Relaxed structures from a DFT study of the fcc Cu(001) / 7 F atoms per nm² / fcc Cu(001) junction

They can include metastable forms and reference structures, such as a clean host or a free molecule. Learned potentials proposed many of the starting structures, and made any amorphous part.

One of the parted halves (Cu54F2), relaxed in r2SCAN with the first 27 atoms held:
56
Lattice="7.5853 0 0 0 7.5853 0 0 0 39" pbc="T T F"
Cu 1.264 1.264 6.5
Cu 3.793 1.264 6.5
Cu 6.321 1.264 6.5
Cu 1.264 3.793 6.5
Cu 3.793 3.793 6.5
Cu 6.321 3.793 6.5
Cu 1.264 6.321 6.5
Cu 3.793 6.321 6.5
Cu 6.321 6.321 6.5
Cu 0 0 8.288
Cu 2.528 0 8.288
Cu 5.057 0 8.288
Cu 0 2.528 8.288
Cu 2.528 2.528 8.288
Cu 5.057 2.528 8.288
Cu 0 5.057 8.288
Cu 2.528 5.057 8.288
Cu 5.057 5.057 8.288
Cu 1.264 1.264 10.076
Cu 3.793 1.264 10.076
Cu 6.321 1.264 10.076
Cu 1.264 3.793 10.076
Cu 3.793 3.793 10.076
Cu 6.321 3.793 10.076
Cu 1.264 6.321 10.076
Cu 3.793 6.321 10.076
Cu 6.321 6.321 10.076
Cu 0 0.01 11.878
Cu 2.524 0.008 11.861
Cu 5.061 0.008 11.861
Cu 0 2.529 11.892
Cu 2.533 2.53 11.871
Cu 5.052 2.53 11.871
Cu 0 5.049 11.879
Cu 2.524 5.051 11.861
Cu 5.061 5.051 11.861
Cu 3.793 6.323 13.609
Cu 1.294 1.271 13.684
Cu 3.793 1.265 13.68
Cu 6.291 1.271 13.684
Cu 1.294 3.79 13.684
Cu 3.793 3.795 13.681
Cu 6.291 3.79 13.684
Cu 1.275 6.323 13.652
Cu 6.311 6.323 13.652
Cu 0 0.001 15.372
Cu 2.484 0.002 15.419
Cu 5.102 0.002 15.419
Cu 0 2.53 15.38
Cu 0 5.06 15.372
Cu 2.484 5.061 15.418
Cu 5.101 5.06 15.418
Cu 2.461 2.531 15.491
Cu 5.125 2.531 15.491
F 3.792 6.328 16.607
F 3.793 2.522 16.903

One of the parted halves (Cu68F2), relaxed in r2SCAN with the first 27 atoms held:
70
Lattice="7.5853 0 0 0 7.5853 0 0 0 39" pbc="T T F"
Cu 2.527 0.002 26.113
Cu 5.056 0.002 26.113
Cu 7.584 0.002 26.113
Cu 2.527 2.531 26.113
Cu 5.056 2.531 26.113
Cu 7.584 2.531 26.113
Cu 2.527 5.059 26.113
Cu 5.056 5.059 26.113
Cu 7.584 5.059 26.113
Cu 1.263 1.267 27.901
Cu 3.792 1.267 27.901
Cu 6.32 1.267 27.901
Cu 1.263 3.795 27.901
Cu 3.792 3.795 27.901
Cu 6.32 3.795 27.901
Cu 1.263 6.323 27.901
Cu 3.792 6.323 27.901
Cu 6.32 6.323 27.901
Cu 2.527 0.002 29.688
Cu 5.056 0.002 29.688
Cu 7.584 0.002 29.688
Cu 2.527 2.531 29.688
Cu 5.056 2.531 29.688
Cu 7.584 2.531 29.688
Cu 2.527 5.059 29.688
Cu 5.056 5.059 29.688
Cu 7.584 5.059 29.688
F 2.811 2.419 16.036
F 7.308 2.416 16.035
Cu 1.262 1.55 17.195
Cu 3.821 1.222 17.299
Cu 6.291 1.22 17.299
Cu 3.77 3.746 17.277
Cu 6.342 3.744 17.274
Cu 0.035 0.002 18.914
Cu 2.489 0.003 18.912
Cu 5.056 5.051 18.878
Cu 5.054 7.541 18.925
Cu 5.057 2.524 18.992
Cu 2.526 5.072 18.964
Cu 7.581 5.072 18.964
Cu 0.015 2.545 19.054
Cu 2.512 2.544 19.054
Cu 1.261 6.328 20.714
Cu 3.795 6.325 20.703
Cu 6.313 6.326 20.704
Cu 3.798 1.247 20.759
Cu 6.313 1.248 20.759
Cu 1.263 1.251 20.765
Cu 1.263 3.822 20.764
Cu 3.797 3.804 20.754
Cu 6.316 3.805 20.755
Cu 0 2.531 22.531
Cu 2.526 2.533 22.53
Cu 5.057 2.53 22.528
Cu 2.53 5.069 22.535
Cu 5.055 5.069 22.52
Cu 7.581 5.069 22.536
Cu 2.531 7.577 22.526
Cu 5.056 7.577 22.536
Cu 7.582 7.577 22.527
Cu 1.263 1.264 24.32
Cu 3.789 1.266 24.317
Cu 6.321 1.267 24.317
Cu 1.263 3.797 24.323
Cu 3.793 3.795 24.317
Cu 6.318 3.796 24.318
Cu 1.264 6.325 24.325
Cu 3.792 6.322 24.322
Cu 6.321 6.322 24.322

One of the parted halves (Cu54F), relaxed in r2SCAN with the first 27 atoms held:
55
Lattice="7.5853 0 0 0 7.5853 0 0 0 39" pbc="T T F"
Cu 1.264 1.264 6.5
Cu 3.793 1.264 6.5
Cu 6.321 1.264 6.5
Cu 1.264 3.793 6.5
Cu 3.793 3.793 6.5
Cu 6.321 3.793 6.5
Cu 1.264 6.321 6.5
Cu 3.793 6.321 6.5
Cu 6.321 6.321 6.5
Cu 0 0 8.288
Cu 2.528 0 8.288
Cu 5.057 0 8.288
Cu 0 2.528 8.288
Cu 2.528 2.528 8.288
Cu 5.057 2.528 8.288
Cu 0 5.057 8.288
Cu 2.528 5.057 8.288
Cu 5.057 5.057 8.288
Cu 1.264 1.264 10.076
Cu 3.793 1.264 10.076
Cu 6.321 1.264 10.076
Cu 1.264 3.793 10.076
Cu 3.793 3.793 10.076
Cu 6.321 3.793 10.076
Cu 1.264 6.321 10.076
Cu 3.793 6.321 10.076
Cu 6.321 6.321 10.076
Cu 0 0 11.874
Cu 2.525 -0.001 11.874
Cu 5.055 0 11.899
Cu 2.532 2.523 11.863
Cu 5.056 2.531 11.873
Cu 7.58 2.524 11.864
Cu 2.533 5.061 11.862
Cu 5.057 5.056 11.873
Cu 7.58 5.062 11.863
Cu 1.262 3.794 13.618
Cu 1.263 1.28 13.671
Cu 3.782 1.274 13.678
Cu 6.329 1.273 13.678
Cu 3.774 3.793 13.67
Cu 6.335 3.792 13.67
Cu 1.263 6.305 13.671
Cu 3.781 6.311 13.679
Cu 6.33 6.31 13.679
Cu 2.522 0 15.388
Cu 5.056 0 15.403
Cu 2.558 2.499 15.435
Cu 5.055 2.534 15.387
Cu 7.55 2.494 15.435
Cu 2.556 5.087 15.438
Cu 5.053 5.051 15.387
Cu 7.55 5.085 15.436
Cu 0.004 7.583 15.388
F 1.254 3.789 16.628

One of the parted halves (Cu68F3), relaxed in r2SCAN with the first 27 atoms held:
71
Lattice="7.5853 0 0 0 7.5853 0 0 0 39" pbc="T T F"
Cu 2.527 0.002 26.113
Cu 5.056 0.002 26.113
Cu 7.584 0.002 26.113
Cu 2.527 2.531 26.113
Cu 5.056 2.531 26.113
Cu 7.584 2.531 26.113
Cu 2.527 5.059 26.113
Cu 5.056 5.059 26.113
Cu 7.584 5.059 26.113
Cu 1.263 1.267 27.901
Cu 3.792 1.267 27.901
Cu 6.32 1.267 27.901
Cu 1.263 3.795 27.901
Cu 3.792 3.795 27.901
Cu 6.32 3.795 27.901
Cu 1.263 6.323 27.901
Cu 3.792 6.323 27.901
Cu 6.32 6.323 27.901
Cu 2.527 0.002 29.688
Cu 5.056 0.002 29.688
Cu 7.584 0.002 29.688
Cu 2.527 2.531 29.688
Cu 5.056 2.531 29.688
Cu 7.584 2.531 29.688
Cu 2.527 5.059 29.688
Cu 5.056 5.059 29.688
Cu 7.584 5.059 29.688
F 7.562 1.144 15.852
F 2.838 2.418 16.055
F 0.046 4.989 16.899
Cu 6.28 1.265 17.233
Cu 1.316 1.365 17.217
Cu 3.832 1.205 17.296
Cu 3.747 3.73 17.27
Cu 6.241 3.768 17.273
Cu 0.039 5.13 18.887
Cu 4.994 5.057 18.938
Cu 5.06 7.554 18.948
Cu 0.028 0.048 18.961
Cu 0.007 2.537 18.997
Cu 2.496 2.511 19.041
Cu 5.059 2.507 18.968
Cu 2.545 5.054 18.984
Cu 2.523 7.565 18.955
Cu 1.245 3.821 20.736
Cu 6.329 3.818 20.719
Cu 1.257 6.32 20.717
Cu 3.797 6.324 20.736
Cu 6.328 6.318 20.692
Cu 1.26 1.262 20.766
Cu 3.801 1.25 20.774
Cu 6.314 1.262 20.76
Cu 3.791 3.782 20.755
Cu 2.518 2.535 22.529
Cu 5.064 2.537 22.521
Cu 7.582 2.539 22.531
Cu 2.526 5.061 22.533
Cu 5.06 5.062 22.521
Cu 7.581 5.067 22.539
Cu 2.524 7.577 22.526
Cu 5.065 7.573 22.536
Cu 7.581 7.581 22.531
Cu 1.264 1.265 24.323
Cu 3.791 1.267 24.31
Cu 6.319 1.268 24.319
Cu 1.263 3.796 24.323
Cu 3.793 3.793 24.315
Cu 6.318 3.796 24.32
Cu 1.265 6.325 24.323
Cu 3.791 6.322 24.322
Cu 6.32 6.322 24.323

One of the parted halves (Cu54F2), relaxed in r2SCAN with the first 27 atoms held:
56
Lattice="7.5853 0 0 0 7.5853 0 0 0 39" pbc="T T F"
Cu 1.264 1.264 6.5
Cu 3.793 1.264 6.5
Cu 6.321 1.264 6.5
Cu 1.264 3.793 6.5
Cu 3.793 3.793 6.5
Cu 6.321 3.793 6.5
Cu 1.264 6.321 6.5
Cu 3.793 6.321 6.5
Cu 6.321 6.321 6.5
Cu 0 0 8.288
Cu 2.528 0 8.288
Cu 5.057 0 8.288
Cu 0 2.528 8.288
Cu 2.528 2.528 8.288
Cu 5.057 2.528 8.288
Cu 0 5.057 8.288
Cu 2.528 5.057 8.288
Cu 5.057 5.057 8.288
Cu 1.264 1.264 10.076
Cu 3.793 1.264 10.076
Cu 6.321 1.264 10.076
Cu 1.264 3.793 10.076
Cu 3.793 3.793 10.076
Cu 6.321 3.793 10.076
Cu 1.264 6.321 10.076
Cu 3.793 6.321 10.076
Cu 6.321 6.321 10.076
Cu 2.53 0.006 11.865
Cu 5.058 0.005 11.894
Cu 7.584 0.004 11.865
Cu 2.529 2.525 11.866
Cu 5.056 2.525 11.895
Cu 7.584 2.524 11.866
Cu 2.537 5.058 11.856
Cu 5.057 5.056 11.871
Cu 7.577 5.055 11.856
Cu 1.263 3.804 13.628
Cu 1.265 6.31 13.623
Cu 1.263 1.264 13.679
Cu 3.763 1.268 13.692
Cu 6.349 1.263 13.692
Cu 3.77 3.803 13.673
Cu 6.341 3.796 13.672
Cu 3.775 6.319 13.669
Cu 6.343 6.312 13.671
Cu 2.574 0.024 15.436
Cu 7.547 0.005 15.435
Cu 2.568 2.523 15.44
Cu 5.05 2.531 15.385
Cu 7.533 2.502 15.441
Cu 2.577 5.065 15.449
Cu 5.058 5.058 15.373
Cu 5.061 7.584 15.384
Cu 7.54 5.048 15.451
F 1.287 6.497 16.641
F 1.239 3.534 16.662

One of the parted halves (Cu68F2), relaxed in r2SCAN with the first 27 atoms held:
70
Lattice="7.5853 0 0 0 7.5853 0 0 0 39" pbc="T T F"
Cu 2.527 0.002 26.113
Cu 5.056 0.002 26.113
Cu 7.584 0.002 26.113
Cu 2.527 2.531 26.113
Cu 5.056 2.531 26.113
Cu 7.584 2.531 26.113
Cu 2.527 5.059 26.113
Cu 5.056 5.059 26.113
Cu 7.584 5.059 26.113
Cu 1.263 1.267 27.901
Cu 3.792 1.267 27.901
Cu 6.32 1.267 27.901
Cu 1.263 3.795 27.901
Cu 3.792 3.795 27.901
Cu 6.32 3.795 27.901
Cu 1.263 6.323 27.901
Cu 3.792 6.323 27.901
Cu 6.32 6.323 27.901
Cu 2.527 0.002 29.688
Cu 5.056 0.002 29.688
Cu 7.584 0.002 29.688
Cu 2.527 2.531 29.688
Cu 5.056 2.531 29.688
Cu 7.584 2.531 29.688
Cu 2.527 5.059 29.688
Cu 5.056 5.059 29.688
Cu 7.584 5.059 29.688
F 2.51 1.112 15.868
F 5.077 4.251 15.922
Cu 1.189 1.29 17.232
Cu 3.839 1.251 17.231
Cu 3.787 3.833 17.283
Cu 6.357 3.755 17.269
Cu 6.316 1.253 17.356
Cu 0.033 2.559 18.942
Cu 2.517 2.574 18.941
Cu 5.029 2.517 18.975
Cu 0.009 5.053 18.971
Cu 2.523 5.069 18.977
Cu 5.069 5.075 18.992
Cu 0.018 7.555 18.953
Cu 2.518 7.583 18.974
Cu 5.033 7.554 18.965
Cu 1.261 1.279 20.736
Cu 3.789 3.794 20.746
Cu 6.327 3.779 20.737
Cu 1.261 6.322 20.728
Cu 3.788 6.327 20.737
Cu 6.324 6.33 20.727
Cu 3.785 1.266 20.754
Cu 6.32 1.261 20.759
Cu 1.264 3.796 20.751
Cu 2.525 0 22.529
Cu 0.001 2.531 22.53
Cu 2.526 2.534 22.531
Cu 5.054 2.532 22.525
Cu 2.527 5.062 22.534
Cu 5.059 5.062 22.52
Cu 7.583 5.062 22.53
Cu 0.001 7.583 22.528
Cu 5.055 7.582 22.536
Cu 1.263 1.266 24.317
Cu 3.791 1.267 24.319
Cu 6.32 1.267 24.319
Cu 1.264 3.796 24.325
Cu 3.793 3.797 24.321
Cu 6.319 3.795 24.315
Cu 1.264 6.323 24.323
Cu 3.792 6.321 24.323
Cu 6.32 6.322 24.32

One of the parted halves (Cu54F), relaxed in r2SCAN with the first 27 atoms held:
55
Lattice="7.5853 0 0 0 7.5853 0 0 0 39" pbc="T T F"
Cu 1.264 1.264 6.5
Cu 3.793 1.264 6.5
Cu 6.321 1.264 6.5
Cu 1.264 3.793 6.5
Cu 3.793 3.793 6.5
Cu 6.321 3.793 6.5
Cu 1.264 6.321 6.5
Cu 3.793 6.321 6.5
Cu 6.321 6.321 6.5
Cu 0 0 8.288
Cu 2.528 0 8.288
Cu 5.057 0 8.288
Cu 0 2.528 8.288
Cu 2.528 2.528 8.288
Cu 5.057 2.528 8.288
Cu 0 5.057 8.288
Cu 2.528 5.057 8.288
Cu 5.057 5.057 8.288
Cu 1.264 1.264 10.076
Cu 3.793 1.264 10.076
Cu 6.321 1.264 10.076
Cu 1.264 3.793 10.076
Cu 3.793 3.793 10.076
Cu 6.321 3.793 10.076
Cu 1.264 6.321 10.076
Cu 3.793 6.321 10.076
Cu 6.321 6.321 10.076
Cu 5.056 0.002 11.874
Cu 2.533 2.533 11.864
Cu 5.057 2.527 11.874
Cu 7.58 2.533 11.864
Cu 0.001 5.057 11.874
Cu 2.527 5.057 11.874
Cu 5.057 5.057 11.899
Cu 2.533 7.581 11.864
Cu 7.58 7.581 11.864
Cu 1.264 1.264 13.618
Cu 3.776 1.265 13.671
Cu 6.337 1.264 13.671
Cu 1.264 3.777 13.671
Cu 3.784 3.784 13.679
Cu 6.33 3.783 13.68
Cu 1.264 6.337 13.671
Cu 3.782 6.331 13.68
Cu 6.33 6.331 13.68
Cu 5.055 0.006 15.389
Cu 5.056 2.523 15.389
Cu 2.56 2.56 15.436
Cu 7.555 2.559 15.438
Cu 0.005 5.056 15.389
Cu 2.523 5.057 15.389
Cu 5.056 5.057 15.405
Cu 2.56 7.556 15.438
Cu 7.552 7.554 15.439
F 1.257 1.252 16.63

One of the parted halves (Cu68F3), relaxed in r2SCAN with the first 27 atoms held:
71
Lattice="7.5853 0 0 0 7.5853 0 0 0 39" pbc="T T F"
Cu 2.527 0.002 26.113
Cu 5.056 0.002 26.113
Cu 7.584 0.002 26.113
Cu 2.527 2.531 26.113
Cu 5.056 2.531 26.113
Cu 7.584 2.531 26.113
Cu 2.527 5.059 26.113
Cu 5.056 5.059 26.113
Cu 7.584 5.059 26.113
Cu 1.263 1.267 27.901
Cu 3.792 1.267 27.901
Cu 6.32 1.267 27.901
Cu 1.263 3.795 27.901
Cu 3.792 3.795 27.901
Cu 6.32 3.795 27.901
Cu 1.263 6.323 27.901
Cu 3.792 6.323 27.901
Cu 6.32 6.323 27.901
Cu 2.527 0.002 29.688
Cu 5.056 0.002 29.688
Cu 7.584 0.002 29.688
Cu 2.527 2.531 29.688
Cu 5.056 2.531 29.688
Cu 7.584 2.531 29.688
Cu 2.527 5.059 29.688
Cu 5.056 5.059 29.688
Cu 7.584 5.059 29.688
F 4.954 4.359 15.949
F 5.025 0.804 15.959
F 7.584 2.725 16.11
Cu 6.406 1.282 17.24
Cu 3.701 3.818 17.238
Cu 6.306 3.89 17.248
Cu 3.768 1.277 17.284
Cu 1.276 3.646 17.262
Cu 2.481 5.053 18.933
Cu 0.02 0.008 18.985
Cu 5.089 0.001 18.961
Cu 2.533 2.499 18.962
Cu 5.062 2.543 18.969
Cu 7.562 2.52 19.018
Cu 0.003 5.075 18.958
Cu 5.053 5.083 18.986
Cu 2.529 7.577 18.976
Cu 3.793 1.264 20.741
Cu 1.268 6.317 20.728
Cu 3.788 6.316 20.712
Cu 6.324 6.326 20.732
Cu 1.272 1.266 20.75
Cu 6.32 1.264 20.753
Cu 1.264 3.79 20.759
Cu 3.786 3.799 20.756
Cu 6.311 3.807 20.753
Cu 2.529 2.527 22.528
Cu 5.056 2.53 22.526
Cu 7.581 2.529 22.528
Cu 2.529 5.064 22.53
Cu 5.054 5.068 22.538
Cu 7.581 5.065 22.529
Cu 0.003 7.583 22.533
Cu 2.531 7.582 22.533
Cu 5.054 7.583 22.524
Cu 1.263 1.267 24.319
Cu 3.793 1.266 24.32
Cu 6.319 1.266 24.321
Cu 1.263 3.795 24.315
Cu 3.791 3.793 24.318
Cu 6.32 3.795 24.319
Cu 1.263 6.322 24.321
Cu 3.792 6.324 24.321
Cu 6.321 6.326 24.326

One of the parted halves (Cu59F), relaxed in r2SCAN with the first 27 atoms held:
60
Lattice="7.5853 0 0 0 7.5853 0 0 0 39" pbc="T T F"
Cu 1.264 1.264 6.5
Cu 3.793 1.264 6.5
Cu 6.321 1.264 6.5
Cu 1.264 3.793 6.5
Cu 3.793 3.793 6.5
Cu 6.321 3.793 6.5
Cu 1.264 6.321 6.5
Cu 3.793 6.321 6.5
Cu 6.321 6.321 6.5
Cu 0 0 8.288
Cu 2.528 0 8.288
Cu 5.057 0 8.288
Cu 0 2.528 8.288
Cu 2.528 2.528 8.288
Cu 5.057 2.528 8.288
Cu 0 5.057 8.288
Cu 2.528 5.057 8.288
Cu 5.057 5.057 8.288
Cu 1.264 1.264 10.076
Cu 3.793 1.264 10.076
Cu 6.321 1.264 10.076
Cu 1.264 3.793 10.076
Cu 3.793 3.793 10.076
Cu 6.321 3.793 10.076
Cu 1.264 6.321 10.076
Cu 3.793 6.321 10.076
Cu 6.321 6.321 10.076
Cu 0.002 2.531 11.867
Cu 2.527 2.529 11.868
Cu 5.058 2.528 11.868
Cu 0.001 5.061 11.868
Cu 2.53 5.059 11.872
Cu 5.052 5.06 11.878
Cu 0.001 7.582 11.871
Cu 2.529 7.581 11.872
Cu 5.058 7.58 11.864
Cu 3.794 1.258 13.644
Cu 6.326 1.262 13.647
Cu 6.32 3.797 13.649
Cu 1.265 1.262 13.652
Cu 1.263 3.797 13.656
Cu 3.79 3.781 13.664
Cu 1.266 6.323 13.679
Cu 3.79 6.328 13.678
Cu 6.319 6.325 13.669
Cu 0.024 2.548 15.436
Cu 2.482 2.531 15.435
Cu 5.085 2.5 15.41
Cu 0.002 5.076 15.429
Cu 2.514 5.059 15.438
Cu 5.04 5.104 15.449
Cu 0.005 7.581 15.44
Cu 2.52 7.554 15.465
Cu 5.079 7.559 15.456
Cu 3.798 1.284 17.068
Cu 3.81 3.739 17.057
Cu 6.277 3.801 17.053
Cu 1.335 1.293 17.174
Cu 6.275 1.294 17.189
F 0.028 1.086 18.556

One of the parted halves (Cu63F3), relaxed in r2SCAN with the first 27 atoms held:
66
Lattice="7.5853 0 0 0 7.5853 0 0 0 39" pbc="T T F"
Cu 2.527 0.002 26.113
Cu 5.056 0.002 26.113
Cu 7.584 0.002 26.113
Cu 2.527 2.531 26.113
Cu 5.056 2.531 26.113
Cu 7.584 2.531 26.113
Cu 2.527 5.059 26.113
Cu 5.056 5.059 26.113
Cu 7.584 5.059 26.113
Cu 1.263 1.267 27.901
Cu 3.792 1.267 27.901
Cu 6.32 1.267 27.901
Cu 1.263 3.795 27.901
Cu 3.792 3.795 27.901
Cu 6.32 3.795 27.901
Cu 1.263 6.323 27.901
Cu 3.792 6.323 27.901
Cu 6.32 6.323 27.901
Cu 2.527 0.002 29.688
Cu 5.056 0.002 29.688
Cu 7.584 0.002 29.688
Cu 2.527 2.531 29.688
Cu 5.056 2.531 29.688
Cu 7.584 2.531 29.688
Cu 2.527 5.059 29.688
Cu 5.056 5.059 29.688
Cu 7.584 5.059 29.688
F 0.001 1.266 17.516
F 3.791 5.066 17.516
F 3.789 1.262 17.808
Cu 7.583 2.599 18.924
Cu 2.459 5.058 18.926
Cu 5.124 5.058 18.925
Cu 7.583 7.519 18.924
Cu 2.517 2.541 19
Cu 5.065 2.541 19.001
Cu 7.584 5.059 19.039
Cu 2.517 7.576 18.999
Cu 5.065 7.577 19
Cu 1.256 1.266 20.735
Cu 6.326 1.266 20.735
Cu 1.275 3.781 20.709
Cu 3.791 3.8 20.736
Cu 6.308 3.781 20.709
Cu 1.275 6.337 20.709
Cu 3.791 6.318 20.736
Cu 6.307 6.337 20.709
Cu 3.791 1.266 20.803
Cu 2.519 2.537 22.541
Cu 5.063 2.537 22.541
Cu 7.584 2.536 22.522
Cu 2.52 5.059 22.521
Cu 5.062 5.059 22.521
Cu 7.584 5.059 22.512
Cu 2.519 7.581 22.541
Cu 5.063 7.581 22.541
Cu 7.584 7.582 22.523
Cu 1.259 1.267 24.32
Cu 3.791 1.266 24.318
Cu 6.324 1.267 24.32
Cu 1.26 3.798 24.318
Cu 3.791 3.799 24.318
Cu 6.323 3.798 24.318
Cu 1.26 6.32 24.318
Cu 3.791 6.319 24.318
Cu 6.323 6.32 24.318
